Relaxed surfaces of BaAuC6 (Immm)

Miller indices refer to the conventional cell with roughly a = 4.9 Å, b = 8.6 Å, c = 47.4 Å. A slab's termination, or an adsorbate's site, needn't be the most stable one. Unless it was free, the lattice is the bulk crystal's, which may come from another functional.

A (103) slab (40 Au, 40 Ba and 240 C atoms), relaxed in r2SCAN+rVV10 with the first 89 atoms held:
320
Lattice="8.5484 0 0 -4.2742 24.4692 0 0 0 41.0286" pbc="T T F"
C -0.709 10.993 17.315
C 0.709 10.993 17.315
C 3.553 11.109 17.35
C 4.995 11.109 17.35
Au 2.844 15.809 17.548
Au 5.704 15.809 17.548
C 1.432 0.339 17.815
C 2.857 0.339 17.815
C 5.692 0.339 17.815
C 7.117 0.339 17.815
C 3.561 5.406 18.129
C 4.987 5.406 18.129
C -0.713 5.602 18.192
C 0.713 5.602 18.192
Ba 0 17.738 18.16
C -1.417 10.668 18.506
C 1.417 10.668 18.506
C 2.843 10.668 18.506
C 5.706 10.668 18.506
Au -2.844 19.667 18.773
Au 2.844 19.667 18.773
C 3.565 0.014 19.006
C 4.984 0.014 19.006
C -3.553 24.368 18.971
C 3.553 24.368 18.971
C 2.848 5.054 19.313
C 5.7 5.054 19.313
C 1.424 5.159 19.347
C 7.124 5.159 19.347
Ba 4.274 13.261 19.329
Ba 0 21.51 19.359
C -0.709 10.247 19.665
C 0.709 10.247 19.665
C 3.553 10.361 19.703
C 4.995 10.361 19.703
Au -1.422 15.051 19.898
Au 1.422 15.051 19.898
Ba 4.274 7.558 20.109
C -2.841 23.973 20.141
C 2.841 23.973 20.141
C -1.42 24.096 20.18
C 1.42 24.096 20.18
C 3.561 4.657 20.484
C 4.987 4.657 20.484
C -0.713 4.854 20.545
C 0.713 4.854 20.545
Ba 4.274 16.99 20.514
C -1.42 9.885 20.848
C 1.42 9.885 20.848
Ba 0 1.954 20.92
C 2.841 10.008 20.887
C 5.708 10.008 20.887
Au -1.422 18.93 21.13
Au 1.422 18.93 21.13
C -3.553 23.62 21.326
C 3.553 23.62 21.326
C -0.709 23.734 21.364
C 0.709 23.734 21.364
C 2.85 4.353 21.682
C 5.698 4.353 21.682
C 1.426 4.457 21.715
C 7.123 4.457 21.715
Ba 0 12.471 21.67
Ba 4.274 20.72 21.699
C -0.709 9.497 22.023
C 0.709 9.497 22.023
C 3.553 9.613 22.058
C 4.995 9.613 22.058
Au 2.844 14.314 22.255
Au 5.704 14.314 22.255
C -2.843 23.313 22.523
C -1.417 23.313 22.523
C 1.417 23.313 22.523
C 2.843 23.313 22.523
C 3.561 3.91 22.836
C 4.987 3.91 22.836
C -0.713 4.106 22.9
C 0.713 4.106 22.9
Ba 0 16.243 22.868
C -1.417 9.172 23.213
C 1.417 9.172 23.213
C 2.843 9.172 23.213
C 5.706 9.172 23.213
Au -2.844 18.171 23.481
Au 2.844 18.171 23.481
C -3.553 22.872 23.678
C 3.553 22.872 23.678
C -0.709 22.988 23.713
C 0.709 22.988 23.713
C -0.631 13.852 7.949
C 0.631 13.852 7.949
C 3.626 13.879 7.915
C 4.923 13.879 7.915
Ba 4.274 10.551 8.596
C -1.437 13.478 9.036
C 1.437 13.478 9.036
C 2.84 13.474 9.036
C 5.708 13.474 9.036
C -0.617 9.531 9.355
C 0.617 9.531 9.355
Ba 4.274 16.094 9.838
Au -2.896 22.779 9.754
Au 2.896 22.779 9.754
Ba 4.274 0.188 10.011
C -0.709 13.079 10.208
C 0.709 13.079 10.208
C 3.561 13.111 10.226
C 4.987 13.111 10.226
C -1.516 8.913 10.271
C 1.516 8.913 10.271
C 2.896 8.941 10.261
C 5.652 8.941 10.261
Au -1.407 17.973 10.631
Au 1.407 17.973 10.631
C 2.816 2.632 10.806
C 5.732 2.632 10.806
C 1.497 2.768 10.813
C 7.052 2.768 10.813
Ba 0 5.059 10.776
C -0.716 8.236 11.296
C 0.716 8.236 11.296
C 3.55 8.249 11.301
C 4.999 8.249 11.301
Ba 4.274 20.025 11.299
C -1.424 12.724 11.394
C 1.424 12.724 11.394
C 2.845 12.76 11.413
C 5.704 12.76 11.413
Au -1.379 22.047 11.936
Au 1.379 22.047 11.936
C 3.569 2.343 11.982
C 4.979 2.343 11.982
C 0.721 2.43 11.979
C 7.828 2.43 11.979
Ba 0 15.395 12.224
C 1.425 7.601 12.356
C 2.851 7.594 12.352
C 5.698 7.594 12.352
C 7.123 7.601 12.356
Ba 4.274 23.832 12.415
C -0.712 12.373 12.572
C 0.712 12.373 12.572
C 3.56 12.403 12.585
C 4.988 12.403 12.585
Au -2.882 17.162 12.869
Au 2.882 17.162 12.869
C 1.43 2.004 13.153
C 2.85 1.978 13.155
C 5.698 1.978 13.155
C 7.118 2.004 13.153
C 3.561 6.983 13.437
C 4.987 6.983 13.437
C -0.709 7.045 13.465
C 0.709 7.045 13.465
Ba 0 19.249 13.462
C -1.422 12.072 13.767
C 1.422 12.072 13.767
C 2.844 12.062 13.768
C 5.705 12.062 13.768
Au -2.866 21.173 14.141
Au 2.866 21.173 14.141
C 0.718 1.54 14.306
C 7.83 1.54 14.306
C 3.566 1.601 14.336
C 4.983 1.601 14.336
C 2.846 6.514 14.582
C 5.702 6.514 14.582
C 1.427 6.585 14.61
C 7.122 6.585 14.61
Ba 4.274 14.7 14.655
Ba 0 22.991 14.794
C -0.71 11.7 14.946
C 0.71 11.7 14.946
C 3.556 11.771 14.965
C 4.993 11.771 14.965
Au -1.411 16.485 15.179
Au 1.411 16.485 15.179
C 1.434 1.056 15.446
C 7.114 1.056 15.446
C 2.852 1.178 15.491
C 5.696 1.178 15.491
Ba 4.274 8.962 15.562
C 3.561 6.091 15.75
C 4.988 6.091 15.75
C -0.712 6.255 15.802
C 0.712 6.255 15.802
Ba 4.274 18.452 15.799
C -1.421 11.366 16.133
C 1.421 11.366 16.133
C 2.841 11.473 16.168
C 5.707 11.473 16.168
Au -1.416 20.4 16.441
Au 1.416 20.4 16.441
Ba 0 3.379 16.484
C 0.721 0.631 16.614
C 7.828 0.631 16.614
C 3.566 0.792 16.668
C 4.983 0.792 16.668
C 2.85 5.816 16.958
C 5.698 5.816 16.958
C 1.425 5.913 16.991
C 7.123 5.913 16.991
Ba 0 13.948 17.003
Ba 4.274 22.195 17.057
C 2.849 3.599 24.038
C 5.7 3.599 24.038
Ba 4.274 11.775 23.977
Ba 0 20.04 24.024
C 1.424 3.697 24.071
C 7.125 3.697 24.071
C -0.708 8.717 24.358
C 0.708 8.717 24.358
C 3.554 8.882 24.415
C 4.995 8.882 24.415
Ba 4.274 6.131 24.564
Au -1.427 13.543 24.589
Au 1.427 13.543 24.589
C -2.841 22.515 24.863
C 2.841 22.515 24.863
C -1.42 22.621 24.898
C 1.42 22.621 24.898
C 3.562 3.256 25.227
C 4.986 3.256 25.227
Ba 4.274 15.512 25.208
C 0.713 3.425 25.279
C 7.835 3.425 25.279
Ba 0 0.559 25.456
C -1.423 8.326 25.533
C 1.423 8.326 25.533
C 2.839 8.462 25.583
C 5.709 8.462 25.583
Au -1.412 17.511 25.833
Au 1.412 17.511 25.833
C -3.556 22.227 26.069
C 3.556 22.227 26.069
C -0.71 22.293 26.087
C 0.71 22.293 26.087
Ba 0 10.944 26.293
C 2.847 2.929 26.42
C 5.701 2.929 26.42
C 1.428 3.002 26.448
C 7.12 3.002 26.448
Ba 4.274 19.311 26.368
C -0.709 7.887 26.683
C 0.709 7.887 26.683
C 3.556 8 26.73
C 4.993 8 26.73
Au 2.864 12.712 26.896
Au 5.685 12.712 26.896
C -2.843 21.937 27.267
C -1.422 21.924 27.267
C 1.422 21.924 27.267
C 2.843 21.937 27.267
Ba 0 14.739 27.469
C 0.713 2.532 27.592
C 3.565 2.469 27.564
C 4.983 2.469 27.564
C 7.835 2.532 27.592
C 1.423 7.498 27.86
C 2.845 7.501 27.866
C 5.704 7.501 27.866
C 7.125 7.498 27.86
Au -2.88 16.874 28.16
Au 2.88 16.874 28.16
C -3.561 21.593 28.449
C 3.561 21.593 28.449
C -0.712 21.623 28.462
C 0.712 21.623 28.462
C 1.424 1.922 28.678
C 2.849 1.915 28.673
C 5.699 1.915 28.673
C 7.125 1.922 28.678
Ba 0 18.617 28.799
Ba 4.274 10.057 28.869
C -0.707 7.1 29.024
C 0.707 7.1 29.024
C 3.553 7.06 29.034
C 4.996 7.06 29.034
Au -1.39 11.915 29.146
Au 1.39 11.915 29.146
Ba 4.274 14.011 29.629
C -2.845 21.225 29.618
C 2.845 21.225 29.618
C -1.424 21.265 29.638
C 1.424 21.265 29.638
C 0.725 1.27 29.73
C 3.559 1.28 29.734
C 4.99 1.28 29.734
C 7.824 1.27 29.73
C 2.785 6.743 30.211
C 5.763 6.743 30.211
C 1.456 6.85 30.215
C 7.092 6.85 30.215
Ba 4.274 4.46 30.259
Au -1.449 15.917 30.352
Au 1.449 15.917 30.352
C 1.378 0.579 30.77
C 2.758 0.604 30.759
C 5.79 0.604 30.759
C 7.17 0.579 30.77
C -3.561 20.859 30.801
C -0.71 20.895 30.821
C 0.71 20.895 30.821
C 3.561 20.859 30.801
Ba 0 9.116 31.062
Ba 4.274 17.849 31.221
Au 2.865 11.495 31.497
Au 5.683 11.495 31.497
C -0.617 24.454 31.675
C 0.617 24.454 31.675
Ba 0 13.387 31.775
C -2.842 20.481 31.987
C -1.437 20.473 31.984
C 1.437 20.473 31.984
C 2.842 20.481 31.987
Ba 4.274 23.418 32.41
C -0.632 20.073 33.064
C 0.632 20.073 33.064
C 3.624 20.061 33.104
C 4.924 20.061 33.104

A (110) slab (24 Au, 24 Ba and 144 C atoms), relaxed in r2SCAN+rVV10 with the first 66 atoms held:
192
Lattice="9.8729 0 0 -4.9365 23.3204 0 0 0 28.6308" pbc="T T F"
Ba -1.236 9.113 12.177
Ba 3.701 14.208 12.177
Au 0.003 2.024 12.892
Au 4.932 2.035 12.889
C 0.006 6.542 12.894
C 4.928 6.634 12.886
C 7.395 6.564 12.886
C 2.47 6.684 12.889
C 2.465 11.557 12.89
C 4.935 11.581 12.89
C -0.001 11.739 12.89
C -2.471 11.763 12.89
C -2.467 16.636 12.889
C -0.008 16.686 12.886
C 2.459 16.757 12.886
C 4.942 16.778 12.894
Au -0.004 21.286 12.889
Au 4.939 21.297 12.892
C -1.23 6.564 13.607
C 6.162 6.634 13.599
C 1.236 6.671 13.605
C 3.698 6.684 13.599
C 1.232 11.63 13.603
C 3.7 11.557 13.603
C 6.169 11.691 13.603
C -1.236 11.763 13.603
C -1.238 16.636 13.599
C 6.172 16.65 13.605
C 1.226 16.687 13.599
C 3.707 16.757 13.607
Ba 2.465 0 14.315
Ba 7.402 0 14.315
Ba 7.402 3.913 14.315
Ba 2.465 3.957 14.315
Ba -2.471 19.363 14.315
Ba 2.465 19.407 14.315
C -1.232 6.634 15.032
C 6.16 6.564 15.023
C 1.232 6.684 15.032
C 3.695 6.671 15.026
C 1.23 11.557 15.027
C 3.698 11.63 15.028
C -1.238 11.691 15.028
C 6.166 11.763 15.027
C -1.242 16.65 15.026
C 6.168 16.636 15.032
C 3.705 16.687 15.032
C 1.223 16.757 15.023
Au -0.002 2.035 15.742
Au 4.928 2.024 15.738
C 4.925 6.542 15.737
C 0.002 6.634 15.745
C 7.408 6.564 15.745
C 2.46 6.684 15.741
C -0.005 11.581 15.74
C 2.465 11.557 15.741
C 4.931 11.739 15.74
C -2.471 11.763 15.741
C -2.476 16.636 15.741
C 4.939 16.686 15.745
C -0.012 16.778 15.737
C 2.472 16.757 15.745
Au -0.009 21.297 15.738
Au 4.934 21.286 15.742
Ba 6.166 9.113 16.454
Ba 1.229 14.208 16.454
Ba 1.273 8.426 7.239
Ba -4 19.775 7.487
Ba 0.911 19.777 7.5
Ba 5.669 3.771 7.634
Ba 0.475 3.816 8.304
C 2.436 6.133 8.609
C -0.028 6.275 8.605
Au 2.863 1.594 8.746
C 7.388 5.758 8.7
C 4.913 5.918 8.687
C 4.924 10.631 8.747
C 2.435 17.859 8.747
Au -2.034 21.943 8.733
Au 7.783 1.531 8.763
C 2.445 10.409 8.791
C 7.435 10.454 8.84
C -0.028 17.788 8.763
C 4.917 17.791 8.759
C -2.495 17.866 8.758
Au 2.9 21.916 8.753
C 0.003 10.301 8.882
C -1.256 6.178 9.322
C 3.678 6.205 9.328
C 1.223 6.363 9.333
C 6.154 6.055 9.379
C 3.687 10.804 9.39
C 6.175 10.821 9.373
C -1.262 17.531 9.406
C 1.212 17.525 9.42
C 3.675 17.533 9.389
C 6.155 17.528 9.424
C 1.234 10.724 9.475
C -1.218 10.771 9.47
Ba 0.27 0.007 10.365
Ba 5.186 0.045 10.36
C -1.248 6.37 10.759
C 6.158 6.41 10.774
C 1.23 6.492 10.769
C 3.692 6.483 10.754
C 3.7 11.23 10.78
C 1.231 11.324 10.792
C 6.178 11.296 10.766
C -1.227 11.48 10.754
C -1.252 17.051 10.778
C 1.216 17.071 10.789
C 3.688 17.091 10.772
C 6.166 17.066 10.793
C 7.403 11.605 11.448
Au 2.505 2.091 11.54
Au 7.456 2.068 11.548
C 7.392 6.44 11.469
C -0.004 6.469 11.465
C 4.925 6.547 11.462
C 2.468 6.568 11.466
C 2.469 11.414 11.476
C 4.938 11.392 11.467
C 0.009 11.622 11.458
C -2.474 16.884 11.478
C -0.016 16.889 11.471
C 2.454 16.947 11.471
C 4.93 16.94 11.468
Au -2.413 21.3 11.53
Au 2.513 21.313 11.536
Au 2.407 2.02 17.101
Au 7.353 2.007 17.095
Au -2.512 21.23 17.091
Au 2.411 21.252 17.083
C 0.01 6.432 17.16
C 2.467 6.437 17.153
C 4.937 6.38 17.163
C 7.413 6.373 17.16
C -0.015 11.698 17.173
C 2.464 11.715 17.183
C -2.476 11.906 17.155
C 4.929 11.929 17.164
C -2.475 16.753 17.165
C 4.942 16.773 17.168
C -0.003 16.852 17.166
C 2.475 16.881 17.162
C -1.223 6.25 17.842
C 3.701 6.254 17.838
C -1.237 11.997 17.839
C 6.179 6.23 17.859
C 1.246 6.269 17.852
C 1.221 11.84 17.877
C 3.689 12.024 17.865
C 6.166 12.09 17.851
C -1.237 16.828 17.862
C 6.174 16.837 17.877
C 3.708 16.911 17.857
C 1.242 16.95 17.871
Ba -0.276 23.314 18.266
Ba 4.681 23.275 18.271
C -1.218 5.796 19.211
C 1.256 5.789 19.225
C 3.711 5.792 19.207
C 6.191 5.787 19.241
C 1.212 12.55 19.16
C 6.179 12.517 19.24
C -1.24 12.596 19.155
C 3.691 12.499 19.258
C -1.229 16.958 19.297
C 1.25 17.142 19.309
C 6.188 17.116 19.303
C 3.713 17.266 19.251
C -0.01 13.019 19.748
C -2.451 12.911 19.84
C 2.432 12.866 19.791
Au 2.027 1.377 19.897
Au 6.967 1.404 19.878
C 0.022 5.532 19.868
C 2.489 5.455 19.873
C 4.949 5.53 19.871
C 7.431 5.462 19.884
C 4.943 12.69 19.883
C 4.953 17.402 19.944
C 2.479 17.562 19.931
Au -2.869 21.727 19.884
Au 2.083 21.79 19.868
C 0.022 17.045 20.025
C -2.442 17.188 20.022
Ba -0.481 19.504 20.327
Ba 4.197 19.549 20.997
Ba 3.994 3.546 21.144
Ba 8.956 3.543 21.13
Ba -1.279 14.895 21.392

A (105) slab (24 Au, 24 Ba and 144 C atoms), relaxed in r2SCAN+rVV10 with the first 73 atoms held:
192
Lattice="8.5484 0 0 -4.2742 26.3882 0 0 0 28.7968" pbc="T T F"
C -3.553 24.677 12.111
C 3.553 24.677 12.111
C -0.709 24.784 12.166
C 0.709 24.784 12.166
C 3.561 3.857 12.265
C 4.987 3.857 12.265
Ba 4.274 17.142 12.314
C 0.713 4.039 12.363
C 7.835 4.039 12.363
C -0.709 9.5 12.462
C 0.709 9.5 12.462
C 3.553 9.607 12.517
C 4.995 9.607 12.517
Ba 0 12.489 12.645
C -2.841 24.079 13.193
C 2.841 24.079 13.193
Au -1.422 18.94 13.266
Au 1.422 18.94 13.266
C -1.42 24.193 13.253
C 1.42 24.193 13.253
C 2.848 3.3 13.368
C 5.7 3.3 13.368
C 1.424 3.397 13.42
C 7.124 3.397 13.42
Au 2.844 14.197 13.55
Au 5.704 14.197 13.55
C -1.417 8.968 13.575
C 1.417 8.968 13.575
C 2.843 8.968 13.575
C 5.706 8.968 13.575
Ba 4.274 20.6 14.145
C -3.553 23.52 14.295
C 3.553 23.52 14.295
C 3.561 2.701 14.449
C 4.987 2.701 14.449
C -0.709 23.626 14.353
C 0.709 23.626 14.353
Ba 4.274 26.351 14.396
C 0.713 2.883 14.544
C 7.835 2.883 14.544
Ba 0 15.986 14.497
Ba 4.274 5.621 14.597
C -0.709 8.346 14.641
C 0.709 8.346 14.641
C 3.553 8.452 14.698
C 4.995 8.452 14.698
Ba 4.274 11.372 14.848
Au -2.844 17.775 15.444
Au 2.844 17.775 15.444
C -2.843 23.004 15.418
C -1.417 23.004 15.418
C 1.417 23.004 15.418
C 2.843 23.004 15.418
C 2.85 2.187 15.574
C 5.698 2.187 15.574
C 1.426 2.284 15.625
C 7.123 2.284 15.625
C 1.42 7.779 15.74
C 7.128 7.779 15.74
Au -1.422 13.032 15.727
Au 1.422 13.032 15.727
C 2.841 7.893 15.8
C 5.708 7.893 15.8
Ba 0 19.483 16.349
C -3.553 22.365 16.477
C 3.553 22.365 16.477
C -0.709 22.472 16.532
C 0.709 22.472 16.532
C 3.561 1.545 16.631
C 4.987 1.545 16.631
C 0.713 1.727 16.728
C 7.835 1.727 16.728
Ba 4.274 14.83 16.679
Ba 4.274 9.288 7.249
C 3.624 11.978 8.247
C 4.925 11.978 8.247
Ba 0 14.806 8.171
Ba 4.274 19.219 8.29
C -0.674 12.244 8.423
C 0.674 12.244 8.423
C -0.626 7.014 8.582
C 0.626 7.014 8.582
C 3.591 7.164 8.583
C 4.957 7.164 8.583
Ba 0 2.934 8.847
Au -1.413 21.142 8.993
Au 1.413 21.142 8.993
C 2.827 11.311 9.226
C 5.721 11.311 9.226
C 1.489 0.709 9.293
C 2.813 0.691 9.347
C 5.735 0.691 9.347
C 7.059 0.709 9.293
C -1.414 11.38 9.267
C 1.414 11.38 9.267
Au 2.794 16.589 9.299
Au 5.755 16.589 9.299
C 1.463 6.277 9.441
C 2.875 6.282 9.438
C 5.673 6.282 9.438
C 7.085 6.277 9.441
Ba 4.274 22.982 9.825
C -3.549 26.241 10.154
C 3.549 26.241 10.154
C -0.704 26.254 10.2
C 0.704 26.254 10.2
C 3.562 5.434 10.349
C 4.986 5.434 10.349
C -0.713 10.671 10.291
C 0.713 10.671 10.291
C 3.56 10.687 10.297
C 4.989 10.687 10.297
Ba 0 18.264 10.29
C -0.718 5.508 10.392
C 0.718 5.508 10.392
Ba 4.274 13.749 10.412
C -2.849 25.452 11.119
C -1.424 25.464 11.133
C 1.424 25.464 11.133
C 2.849 25.452 11.119
Au -2.879 20.132 11.176
Au 2.879 20.132 11.176
C 2.85 4.645 11.299
C 5.698 4.645 11.299
C 1.435 4.711 11.339
C 7.114 4.711 11.339
C -1.423 10.079 11.375
C 1.423 10.079 11.375
C 2.846 10.143 11.412
C 5.702 10.143 11.412
Au -1.397 15.331 11.395
Au 1.397 15.331 11.395
Ba 0 21.791 11.973
C -0.705 7.092 16.764
C 0.705 7.092 16.764
C 3.559 7.22 16.855
C 4.99 7.22 16.855
Ba 0 10.201 16.898
Au -1.402 16.613 17.579
Au 1.402 16.613 17.579
C -2.844 21.83 17.581
C 2.844 21.83 17.581
C -1.422 21.89 17.617
C 1.422 21.89 17.617
C 2.841 0.914 17.682
C 5.707 0.914 17.682
C 1.416 0.985 17.734
C 7.132 0.985 17.734
C 1.424 6.342 17.75
C 7.125 6.342 17.75
C 2.849 6.373 17.784
C 5.7 6.373 17.784
Au 2.89 11.882 17.803
Au 5.658 11.882 17.803
C -0.706 5.491 18.626
C 0.706 5.491 18.626
C 3.567 0.21 18.682
C 4.981 0.21 18.682
C 3.55 5.513 18.685
C 4.998 5.513 18.685
Ba 0 13.639 18.726
Ba 4.274 18.196 18.694
C -0.709 21.281 18.69
C 0.709 21.281 18.69
C 3.559 21.293 18.702
C 4.99 21.293 18.702
C 0.715 0.296 18.769
C 7.833 0.296 18.769
Ba 4.274 9.14 19.099
C 1.468 4.633 19.444
C 7.08 4.633 19.444
C 2.79 4.606 19.492
C 5.758 4.606 19.492
Au -1.376 10.589 19.75
Au 1.376 10.589 19.75
Au 2.862 15.329 19.651
Au 5.686 15.329 19.651
C -1.404 20.568 19.715
C 1.404 20.568 19.715
C -1.461 26.02 19.739
C 1.461 26.02 19.739
C -2.806 20.713 19.794
C 2.806 20.713 19.794
C -2.784 25.994 19.773
C 2.784 25.994 19.773
Ba 4.274 23.784 20.385
Ba 4.274 2.436 20.469
C -0.683 19.645 20.514
C 0.683 19.645 20.514
Ba 0 17.116 20.8
C 3.639 20.173 20.806
C 4.909 20.173 20.806

A (123) slab (32 Au, 32 Ba and 192 C atoms), relaxed in r2SCAN+rVV10 with the first 93 atoms held:
256
Lattice="13.0642 0 0 -0.9291 23.819 0 0 0 28.5076" pbc="T T F"
Au 11.203 21.288 12.018
C 12.135 16.52 12.126
C 5.594 16.648 12.142
Ba 4.664 3.545 12.176
C 0.937 6.275 12.199
C 7.46 6.277 12.188
Ba 8.4 19.33 12.157
Au 1.866 1.553 12.314
C 12.603 6.151 12.449
C 5.131 11.26 12.405
C 11.664 11.462 12.446
C 6.064 6.271 12.464
C 3.733 11.276 12.684
C 10.264 11.384 12.705
Ba 6.532 13.91 12.681
C 2.795 16.448 12.652
C 9.336 16.446 12.663
Au 12.132 1.432 12.842
C 1.4 16.343 12.908
C 7.938 16.459 12.942
C 9.791 6.044 12.965
C 3.265 6.16 12.999
Ba 8.4 23.161 12.953
Au 5.596 21.071 13.065
C 8.392 6.057 13.244
Ba 11.197 8.593 13.226
C 7.465 11.119 13.202
C 0.932 11.227 13.223
C 1.869 6.055 13.254
C 11.665 16.232 13.442
C 6.065 11.041 13.461
C 12.597 11.243 13.502
C 5.126 16.352 13.457
Au 2.798 20.95 13.592
Ba 9.329 3.173 13.75
C 3.728 16.229 13.708
C 10.269 16.226 13.718
Ba 0 18.958 13.73
C 12.135 5.856 13.764
C 5.594 5.984 13.78
Au 6.525 1.215 13.889
C 10.734 5.822 14.032
C 4.193 5.942 14.049
C 3.264 10.932 13.986
C 9.796 11.133 14.029
C 0.929 16.083 14.229
C 1.864 10.9 14.255
C 8.397 11.007 14.279
C 7.47 16.206 14.265
Au 3.728 1.115 14.42
C 7.924 5.715 14.546
C -0.471 16.014 14.493
C 6.07 16.13 14.525
Ba 0 22.832 14.536
C 1.4 5.832 14.578
Au 10.266 20.73 14.651
C 6.523 5.639 14.806
C 0 5.763 14.842
C 5.596 10.838 14.792
C 12.13 10.945 14.816
C 4.198 10.712 15.042
C 9.8 15.904 15.022
C 3.259 16.023 15.039
C 10.729 10.914 15.085
Au 7.468 20.631 15.182
Ba 0.929 2.888 15.341
C 8.4 15.862 15.291
C 1.859 15.99 15.307
Ba 4.664 18.672 15.321
C 3.724 5.619 15.353
C 10.266 5.617 15.363
Au 11.195 0.895 15.479
C 8.867 5.493 15.614
C 2.329 5.613 15.629
C 1.396 10.603 15.569
C 7.929 10.804 15.61
C -0.003 10.618 15.848
Ba 2.797 13.252 15.845
C 5.601 15.788 15.827
C 12.124 15.79 15.817
C 6.528 10.726 15.869
Au 8.397 0.775 16.006
C 6.055 5.386 16.129
C 10.729 15.685 16.072
C 4.203 15.801 16.106
Ba 4.664 22.503 16.118
C 12.594 5.502 16.163
Au 1.861 20.413 16.229
C 4.657 5.4 16.408
C 11.198 5.397 16.419
Ba 7.461 7.935 16.39
C 3.73 10.461 16.366
C 10.261 10.569 16.387
Ba 3.917 9.78 7.759
C 1.777 17.53 8.119
C 8.323 17.671 8.085
Au 11.02 2.302 8.241
C 0.544 17.446 8.268
C 7.114 17.574 8.346
C 8.79 7.167 8.403
Ba 10.36 14.656 8.418
Ba 8.487 0.123 8.456
C 2.235 7.678 8.482
C 7.571 7.234 8.641
C 1.038 7.365 8.715
C -0.087 12.038 8.661
C 6.442 12.396 8.703
C 4.248 17.412 8.674
C 10.771 17.517 8.707
Au 4.525 22.793 8.665
C 5.224 12.184 8.846
C 11.749 12.188 8.819
Ba 12.13 19.88 8.821
C 2.897 17.268 8.935
C 11.264 6.892 8.952
C 9.404 17.447 8.981
Au 1.797 22.191 9.015
Au 5.664 1.888 9.246
Ba 8.329 4.268 9.169
C 9.912 6.91 9.24
C 4.666 7.525 9.153
C 2.38 11.69 9.162
C 8.895 12.516 9.349
C 3.315 7.339 9.408
C 1.028 11.792 9.469
C -0.036 17.088 9.517
C 6.493 17.214 9.542
C 7.547 12.238 9.569
Au 2.906 1.94 9.764
C 5.103 17.107 9.756
C 11.638 17.107 9.761
C 0.435 6.915 9.891
C 6.95 7.001 9.888
Au 9.396 21.766 9.955
Ba -0.924 23.799 10.013
C 12.113 6.719 10.07
C 5.557 7.054 10.146
C 4.636 11.763 10.066
C 11.172 12.016 10.112
Ba 3.869 19.814 10.113
Ba 0.081 3.914 10.332
C 3.235 11.624 10.279
C 2.336 16.923 10.271
C 8.866 16.994 10.279
C 9.77 12.068 10.369
C 0.943 16.857 10.54
C 7.469 16.923 10.546
Au 6.588 21.723 10.521
C 9.337 6.648 10.596
C 2.799 6.823 10.667
C 0.477 11.667 10.835
C 7.015 11.674 10.827
Au 10.249 1.93 10.873
C 1.412 6.673 10.911
C 7.932 6.666 10.888
C 5.609 11.523 11.079
C 12.14 11.722 11.119
C 4.653 16.795 11.074
C 11.191 16.786 11.089
Au 7.498 1.789 11.335
C 3.262 16.715 11.333
C 9.805 16.726 11.343
C 11.655 6.352 11.377
C 5.12 6.618 11.44
Au 0.904 21.28 11.527
C 10.256 6.273 11.631
C 2.789 11.448 11.624
Ba 3.69 23.466 11.592
C 3.731 6.535 11.702
C 9.326 11.622 11.654
C 1.401 11.443 11.891
C 7.939 11.441 11.889
C 0.47 16.551 11.856
C 6.993 16.675 11.879
C 2.328 10.379 16.62
C 7.925 15.612 16.621
C 1.386 15.684 16.626
C 8.864 10.611 16.665
Au 12.157 20.215 16.684
C 8.399 5.188 16.933
C -0.001 15.541 16.87
C 6.539 15.636 16.904
Ba 9.361 18.318 16.936
Au 2.763 0.712 17.047
C 1.86 5.362 16.953
Ba 5.644 2.489 17.201
C 7.005 5.189 17.208
C 0.472 5.289 17.218
C 6.056 10.42 17.189
C 12.595 10.418 17.173
C 4.665 10.247 17.428
C 10.261 15.367 17.396
C 3.73 15.676 17.437
Au -0.01 0.547 17.512
C 11.205 10.432 17.454
Ba 9.292 22.169 17.522
C 10.726 5.108 17.743
C 4.183 5.163 17.731
C 8.858 15.383 17.679
C 2.328 15.525 17.7
Au 6.43 20.097 17.777
C 9.324 5.042 18.017
C 2.797 5.097 17.996
C 1.859 10.194 17.951
C 8.397 10.379 18.003
C 0.464 10.266 18.227
C -0.432 15.162 18.188
C 6.986 10.213 18.251
C 6.089 15.549 18.261
Au 3.676 19.822 18.312
C 11.231 15.131 18.421
Au 7.401 -0.001 18.547
C 0.034 4.892 18.524
C 4.676 15.56 18.51
Ba 10.145 2.106 18.612
C 6.548 4.993 18.553
C 4.216 9.851 18.729
C 5.145 4.944 18.781
C 11.707 4.851 18.761
C 10.773 10.384 18.813
Ba 0.77 17.908 18.768
Ba 1.007 21.948 18.921
C 2.796 9.939 18.999
C 9.373 10.233 19.039
C 1.814 15.268 19.049
Au 4.634 0.025 19.077
C 8.318 15.328 19.051
C 2.284 4.668 19.293
C 0.461 14.975 19.288
C 8.756 4.753 19.364
C 6.976 15.544 19.364
Au 11.27 20.242 19.38
C 6.456 9.708 19.528
C 0.928 4.535 19.562
C 7.401 4.666 19.625
C -0.04 10.343 19.584
Au 8.53 19.738 19.623
C 10.653 14.9 19.709
C 5.1 9.45 19.756
C 4.081 15.651 19.779
C 11.665 10.495 19.902
C 9.422 15.056 19.876
Au 11.239 23.268 19.948
C 4.577 4.429 19.961
C 11.096 4.576 20.002
C 2.802 15.713 20.003
Ba 1.527 2.047 20.238
C 3.334 4.17 20.19
C 9.872 4.546 20.227
C 8.748 9.863 20.238
Ba 5.767 17.813 20.246
C 2.232 9.958 20.312
Ba 3.539 7.36 20.376
C 7.553 9.6 20.412
C 1.035 10.398 20.545
Ba 12.508 12.857 20.968
